Relaxed surfaces of Mo2GaB2 (P4/mbm)

Miller indices refer to the conventional cell with roughly a = 5.9 Å, c = 3.2 Å. A slab's termination, or an adsorbate's site, needn't be the most stable one. Unless it was free, the lattice is the bulk crystal's, which may come from another functional.

A (110) slab (24 B, 12 Ga and 24 Mo atoms), relaxed in r2SCAN:
60
Lattice="6.3527 0 0 0 8.2932 0 0 0 27.0197" pbc="T T F"
Ga 1.588 0.098 7.33
Ga 4.765 4.048 7.33
Mo 0 2.073 8.115
Mo 3.176 2.073 8.115
B 4.765 6.143 8.554
B 1.588 6.297 8.554
B 4.765 1.117 9.31
B 1.588 3.03 9.31
Mo 0.068 4.799 9.273
Mo 3.108 4.799 9.273
Mo 3.244 7.641 9.273
Mo 6.285 7.641 9.273
B 1.588 1.162 9.423
B 4.765 2.985 9.423
B 4.765 6.145 10.303
B 1.588 6.295 10.303
Mo 0 2.073 10.857
Mo 3.176 2.073 10.857
Ga 4.765 0.003 11.429
Ga 1.588 4.143 11.429
Ga 4.765 4.152 11.41
Ga 1.588 8.288 11.41
Mo 0 6.22 12.049
Mo 3.176 6.22 12.049
B 1.588 2.08 12.611
B 4.765 2.067 12.611
Mo 0.01 0.61 13.51
Mo 3.167 0.61 13.51
Mo 3.186 3.537 13.51
Mo 6.343 3.537 13.51
B 1.588 5.309 13.51
B 4.765 5.307 13.51
B 1.588 7.133 13.51
B 4.765 7.13 13.51
B 1.588 2.08 14.409
B 4.765 2.067 14.409
Mo 0 6.22 14.971
Mo 3.176 6.22 14.971
Ga 4.765 0.003 15.591
Ga 1.588 4.143 15.591
Ga 4.765 4.152 15.61
Ga 1.588 8.288 15.61
Mo 0 2.073 16.163
Mo 3.176 2.073 16.163
B 4.765 6.145 16.717
B 1.588 6.295 16.717
B 1.588 1.162 17.597
B 4.765 2.985 17.597
B 4.765 1.117 17.71
B 1.588 3.03 17.71
Mo 0.068 4.799 17.747
Mo 3.108 4.799 17.747
Mo 3.244 7.641 17.747
Mo 6.285 7.641 17.747
B 4.765 6.143 18.466
B 1.588 6.297 18.466
Mo 0 2.073 18.905
Mo 3.176 2.073 18.905
Ga 1.588 0.098 19.689
Ga 4.765 4.048 19.689

A (110) slab (12 B, 6 Ga and 12 Mo atoms), relaxed in r2SCAN with the first 13 atoms held:
30
Lattice="3.1763 0 0 0 8.2932 0 0 0 26.3959" pbc="T T F"
Mo 0 6.22 10.813
Ga 1.588 0 11.437
Ga 1.588 4.147 11.437
Mo 0 2.073 12.06
B 1.588 6.22 12.602
B 1.588 1.165 13.51
B 1.588 2.982 13.51
Mo 0 4.77 13.51
Mo 0 7.669 13.51
B 1.588 6.22 14.418
Mo 0 2.073 14.959
Ga 1.588 0 15.583
Ga 1.588 4.147 15.583
Ga 1.588 4.207 7.274
Ga 1.588 8.233 7.274
Mo 0 6.22 7.971
B 1.588 2.073 8.515
Mo 0 0.646 9.33
Mo 0 3.501 9.33
B 1.588 5.304 9.377
B 1.588 7.136 9.377
B 1.588 2.073 10.299
Mo 0 6.22 16.144
B 1.588 2.073 16.686
Mo 0 0.655 17.721
Mo 0 3.492 17.721
B 1.588 5.275 17.652
B 1.588 7.165 17.652
B 1.588 2.073 18.413
Mo 0 6.22 18.843

A (201) slab (20 B, 10 Ga and 20 Mo atoms), relaxed in r2SCAN:
50
Lattice="5.8641 0 0 0 8.6455 0 0 0 24.1418" pbc="T T F"
Ga 0.067 3.644 7.408
B 3.623 3.895 7.421
Ga 2.865 7.967 7.408
B 5.173 8.218 7.421
Mo 4.097 1.683 7.589
Mo 4.7 6.006 7.589
Mo 0.881 1.075 8.098
B 2.266 3.072 8.093
Mo 2.051 5.398 8.098
B 0.666 7.395 8.093
B 5.178 1.958 9.499
B 3.619 6.281 9.499
Mo 3.985 3.955 9.65
Mo 4.811 8.278 9.65
Ga 2.899 1.518 9.9
Ga 0.033 5.841 9.9
Mo 1.01 3.38 10.223
Mo 1.922 7.703 10.223
B 0.631 1.071 10.366
B 2.301 5.394 10.366
B 5.229 4.281 11.617
B 3.567 8.604 11.617
Mo 4.832 1.97 11.755
Mo 3.964 6.293 11.755
Ga 2.932 3.846 12.071
Ga 0 8.169 12.071
Mo 1.9 1.399 12.387
Mo 1.032 5.722 12.387
B 0.635 3.411 12.525
B 2.297 7.734 12.525
B 3.563 2.298 13.776
B 5.233 6.621 13.776
Mo 4.854 4.312 13.918
Mo 3.942 8.635 13.918
Ga 5.831 1.851 14.242
Ga 2.965 6.174 14.242
Mo 1.879 3.737 14.492
Mo 1.053 8.06 14.492
B 2.245 1.411 14.643
B 0.687 5.734 14.643
B 5.198 0.298 16.049
Mo 3.813 2.295 16.044
B 3.598 4.62 16.049
Mo 4.984 6.617 16.044
Mo 1.165 1.687 16.553
Mo 1.767 6.009 16.553
B 2.241 3.797 16.721
Ga 5.797 4.048 16.734
B 0.691 8.12 16.721
Ga 2.999 8.371 16.734

A (210) slab (32 B, 16 Ga and 32 Mo atoms), relaxed in r2SCAN:
80
Lattice="6.3527 0 0 0 13.1126 0 0 0 25.0701" pbc="T T F"
Ga 1.588 11.886 7.331
B 1.588 6.184 7.91
B 4.765 6.192 7.918
B 4.765 9.382 7.896
B 1.588 9.473 7.865
Mo 0.01 7.841 8.184
Mo 3.166 7.841 8.184
Ga 1.588 2.634 8.386
Ga 4.765 2.636 8.362
Mo 0.005 0.441 8.66
Mo 3.172 0.441 8.66
Mo 3.178 4.845 8.674
Mo 6.351 4.845 8.674
Mo 3.226 10.577 8.964
Mo 6.303 10.577 8.964
B 1.588 8.961 9.531
B 4.765 8.9 9.557
B 4.765 12.245 9.568
B 1.588 12.249 9.66
Ga 1.588 6.559 10.017
Ga 4.765 6.561 10.022
B 1.588 0.895 10.175
B 4.765 0.858 10.215
B 1.588 4.176 10.328
B 4.765 4.166 10.325
Mo 0.003 2.556 10.745
Mo 3.173 2.556 10.745
Mo 0.009 8.345 11.164
Mo 3.167 8.345 11.164
Ga 1.588 10.522 11.205
Ga 4.765 10.526 11.225
Mo 0.001 12.651 11.302
Mo 3.175 12.651 11.302
Mo 3.18 5.293 11.676
Mo 6.349 5.293 11.676
B 1.588 3.615 12.067
B 4.765 3.608 12.065
B 1.588 6.983 12.261
B 4.765 6.985 12.255
Ga 1.588 1.312 12.536
Ga 4.765 1.311 12.534
B 1.588 8.75 12.815
B 4.765 8.752 12.809
B 1.588 12.127 13.005
B 4.765 12.12 13.003
Mo 0.003 10.442 13.394
Mo 3.173 10.442 13.394
Mo 3.177 3.084 13.768
Mo 6.352 3.084 13.768
Ga 1.588 5.209 13.845
Ga 4.765 5.213 13.865
Mo 3.186 7.39 13.906
Mo 6.343 7.39 13.906
Mo 3.179 0.066 14.325
Mo 6.35 0.066 14.325
B 1.588 11.569 14.745
B 4.765 11.559 14.742
B 4.765 1.728 14.895
B 1.588 1.764 14.856
Ga 1.588 9.174 15.048
Ga 4.765 9.176 15.053
B 4.765 3.486 15.41
B 1.588 3.49 15.502
B 1.588 6.835 15.513
B 4.765 6.774 15.539
Mo 0.05 5.158 16.106
Mo 3.126 5.158 16.106
Mo 3.181 2.181 16.41
Mo 6.348 2.181 16.41
Mo 0.001 10.891 16.396
Mo 3.175 10.891 16.396
Ga 1.588 13.099 16.708
Ga 4.765 13.101 16.684
Mo 3.187 7.894 16.886
Mo 6.342 7.894 16.886
B 4.765 6.262 17.205
B 1.588 6.353 17.175
B 1.588 9.543 17.152
B 4.765 9.551 17.161
Ga 4.765 3.849 17.739

A (100) slab (12 B, 6 Ga and 12 Mo atoms), relaxed in r2SCAN:
30
Lattice="3.1763 0 0 0 5.8641 0 0 0 31.2902" pbc="T T F"
Mo 0 4.925 7.544
B 1.588 0.552 7.787
Ga 1.588 2.83 7.948
B 1.588 5.253 9.098
Mo 0 1.114 9.345
Mo 0 3.943 10.194
B 1.588 2.307 10.603
Ga 1.588 0.002 11.278
B 1.588 3.579 11.886
Mo 0 1.9 12.266
Mo 0 4.83 13.15
B 1.588 0.643 13.544
Ga 1.588 2.929 14.177
B 1.588 5.22 14.826
Mo 0 1.022 15.203
Mo 0 3.955 16.087
B 1.588 2.288 16.464
Ga 1.588 5.861 17.113
B 1.588 3.575 17.746
Mo 0 1.898 18.14
Mo 0 4.832 19.025
B 1.588 0.647 19.404
Ga 1.588 2.934 20.012
B 1.588 5.239 20.687
Mo 0 1.01 21.096
Mo 0 4.046 21.945
B 1.588 2.321 22.192
Ga 1.588 5.762 23.342
B 1.588 3.484 23.503
Mo 0 1.993 23.746

A (310) slab (24 B, 12 Ga and 24 Mo atoms), relaxed in r2SCAN with the first 24 atoms held:
60
Lattice="3.1763 0 0 0 18.5441 0 0 0 26.1127" pbc="T T F"
B 1.588 3.188 10.999
Mo 0 1.485 11.163
Mo 0 16.969 11.253
B 1.588 11.241 11.405
B 1.588 12.866 12.217
Mo 0 7.139 12.369
Mo 0 4.078 12.459
B 1.588 2.375 12.624
Ga 1.588 0 12.738
Ga 1.588 9.272 12.738
B 1.588 16.169 12.853
Mo 0 14.466 13.017
Mo 0 11.405 13.108
B 1.588 5.678 13.259
B 1.588 7.303 14.072
Mo 0 1.575 14.224
Mo 0 17.059 14.314
B 1.588 15.356 14.478
Ga 1.588 3.709 14.593
Ga 1.588 12.981 14.593
B 1.588 10.605 14.708
Mo 0 8.903 14.872
Mo 0 5.842 14.962
B 1.588 0.115 15.114
B 1.588 14.292 7.485
Mo 0 12.788 7.656
Ga 1.588 10.908 8.686
Mo 0 15.286 8.709
Ga 1.588 1.951 8.767
B 1.588 5.476 8.842
Mo 0 18.31 8.842
B 1.588 13.559 9.062
Mo 0 7.059 9.349
B 1.588 8.674 9.254
Mo 0 4.043 9.421
B 1.588 16.862 9.463
B 1.588 18.453 10.387
Mo 0 9.674 10.545
Mo 0 12.672 10.505
B 1.588 7.975 10.844
Ga 1.588 14.858 10.891
Ga 1.588 5.554 10.983
B 1.588 1.751 15.902
Mo 0 14.641 16.072
Mo 0 11.475 16.18
Ga 1.588 7.424 16.352
B 1.588 9.805 16.363
B 1.588 5.023 16.498
Ga 1.588 16.728 16.695
Mo 0 0.316 16.769
Mo 0 3.328 16.759
B 1.588 13.044 16.835
B 1.588 14.55 17.73
Mo 0 8.903 17.924
Mo 0 5.887 17.993
B 1.588 4.255 18.077
Ga 1.588 1.792 18.282
Mo 0 13.2 18.404
B 1.588 7.474 18.496
Ga 1.588 10.999 18.575

A (211) slab (24 B, 12 Ga and 24 Mo atoms), relaxed in r2SCAN with the first 20 atoms held:
60
Lattice="6.6691 0 0 -3.0256 8.0988 0 0 0 26.0561" pbc="T T F"
Ga 2.887 4.816 11.335
B 4.965 0.512 11.999
Mo 4.545 2.808 11.992
B -0.639 6.455 12.124
Ga 0.309 1.73 12.346
Mo 3.808 7.148 12.297
Mo 0.454 4.41 12.395
B -1.769 5.103 12.567
Mo 2.742 0.651 12.699
B 2.322 2.947 12.692
Ga 1.374 6.742 13.357
B 3.452 2.439 14.021
Mo 3.032 4.735 14.015
B 0.874 0.283 14.147
Mo 5.32 0.975 14.319
Ga -1.204 3.656 14.368
Mo -1.059 6.337 14.417
B 3.388 7.029 14.59
Mo 1.229 2.577 14.722
B 0.81 4.873 14.715
Ga 5.858 0.897 7.279
Ga 4.393 2.941 7.819
Ga 0.362 6.075 7.889
B -1.687 4.915 8.048
Mo -2.081 7.125 8.11
B 1.193 1.369 8.199
B 2.358 2.616 8.182
Mo 0.272 3.437 8.37
Mo 3.369 0.577 8.503
B 2.338 7.239 8.616
Mo 2.674 4.934 8.66
Mo 6.023 0.939 9.987
B 3.457 6.746 9.977
B 0.905 4.553 10.171
Mo -1.326 5.176 10.282
Mo 2.005 2.485 10.407
Ga -1.237 7.916 10.41
B -0.228 3.174 10.571
Mo 1.224 6.833 10.644
B 3.836 1.056 10.655
Ga 2.866 0.575 15.396
B 1.937 4.348 16.025
Mo 1.528 6.661 16.057
B -0.651 2.214 16.156
Mo 3.766 2.904 16.273
Ga 3.992 5.554 16.31
Mo 0.43 0.175 16.416
B 4.886 0.839 16.543
B -0.695 6.763 16.704
Mo -0.223 4.463 16.911
Mo 3.136 0.479 18.042
Ga 1.308 2.442 18.093
B 0.416 6.324 18.061
B 4.5 4.084 18.245
Mo 2.35 4.851 18.178
Mo 5.411 1.987 18.343
B 3.369 2.827 18.499
Mo -1.79 6.413 18.586
B 0.788 0.433 18.677
Ga 2.428 7.431 18.864

A (211) slab (48 B, 24 Ga and 48 Mo atoms), relaxed in r2SCAN:
120
Lattice="8.6455 0 0 -3.9776 12.4948 0 0 0 26.7138" pbc="T T F"
Ga 1.079 0.456 7.267
Ga -0.752 3.815 7.849
Ga 3.514 1.082 7.881
Ga 1.535 10.063 7.888
B 1.211 12.363 8.038
Mo 1.056 5.763 8.137
B -1.107 6.089 8.055
Mo 3.391 11.948 8.125
B 3.904 3.097 8.21
B -2.394 9.381 8.198
B -3.15 10.902 8.179
Mo 5.413 4.727 8.387
Mo -0.904 11.035 8.362
Mo 1.66 2.865 8.503
B 3.136 4.604 8.459
Mo 3.97 9.196 8.526
B -0.383 1.52 8.624
Ga 5.839 7.313 8.629
B 1.94 7.827 8.629
Mo -0.309 8.281 8.642
Mo 6.005 2.045 8.671
Mo 3.422 6.556 9.764
Mo 1.116 0.298 9.99
B 7.442 0.652 9.985
B 1.103 6.936 9.995
B 6.292 3.809 10.189
B -0.055 10.063 10.165
Mo -0.966 5.651 10.301
Mo 1.326 11.911 10.287
Mo 3.964 3.492 10.439
Ga 1.549 4.63 10.407
Mo -2.37 9.765 10.422
Ga 3.881 10.918 10.437
Mo -0.351 2.719 10.647
B 5.397 5.347 10.563
Mo 1.988 8.979 10.64
B -0.936 11.605 10.577
B 1.973 2.294 10.66
B 4.306 8.56 10.654
Ga 5.808 1.828 11.306
Ga -0.495 8.09 11.292
B 3.427 7.653 11.924
Mo 3.364 1 11.98
B 1.077 1.453 11.992
Mo 5.716 7.251 11.953
B -0.046 4.585 12.136
B 2.284 10.843 12.127
Mo 7.694 0.213 12.304
Ga 3.853 5.378 12.312
Mo 1.391 6.449 12.282
Mo 6.287 4.267 12.425
Mo -0.01 10.503 12.396
Ga -2.461 11.603 12.376
B -0.924 6.114 12.583
B 1.406 12.366 12.59
B 4.284 3.047 12.729
Mo 1.99 3.464 12.715
B -2.023 9.279 12.695
Mo 4.314 9.7 12.702
Ga -0.479 2.614 13.361
Ga 1.86 8.834 13.353
Mo 5.712 1.749 14.012
B 3.403 2.169 14.019
Mo -0.609 7.984 13.999
B 5.742 8.401 13.985
B 2.305 5.334 14.13
B 4.642 11.577 14.124
Mo 1.391 0.946 14.318
Mo 3.739 7.181 14.289
Ga -0.136 12.34 14.338
Mo -0.01 5 14.432
Ga 6.173 6.071 14.401
Mo 2.332 11.235 14.41
B 7.742 0.605 14.587
B 1.427 6.864 14.577
B 0.303 9.995 14.722
Mo -1.983 10.448 14.734
B 6.599 3.796 14.79
Mo 4.31 4.197 14.761
Ga 1.876 3.358 15.422
Ga 4.218 9.62 15.408
Mo -0.607 2.47 16.073
B 5.72 2.889 16.059
Mo 1.732 8.73 16.067
B -0.593 9.154 16.054
B -1.661 12.338 16.137
B 4.63 6.101 16.151
Ga 6.145 0.531 16.277
Mo 3.751 1.683 16.291
Ga -0.168 6.819 16.307
Mo 6.062 7.956 16.274
Mo 2.347 5.797 16.413
Mo 4.722 12.032 16.427
B 1.436 1.385 16.548
B 3.734 7.64 16.524
B 0.278 4.512 16.719
B 2.584 10.796 16.729
Mo 0.264 11.15 16.723
Mo 6.604 4.893 16.949
Mo 4.021 9.403 18.043
Mo 1.69 3.168 18.072
B -0.559 3.621 18.085
Ga 4.187 4.135 18.084
B 1.764 9.928 18.09
Mo 6.056 2.252 18.188
Mo -0.279 8.583 18.211
Mo 4.613 6.722 18.327
B -1.756 6.845 18.255
Mo 2.285 0.413 18.352
B 4.53 0.546 18.535
B 3.775 2.067 18.515
B -2.524 8.351 18.504
Mo 0.325 5.686 18.577
Mo 2.658 11.995 18.589
B 2.488 5.359 18.658
B 4.838 11.58 18.676
Ga -0.154 1.385 18.826
Ga -2.134 10.367 18.832
Ga 2.133 7.634 18.865
Ga 0.302 10.993 19.447
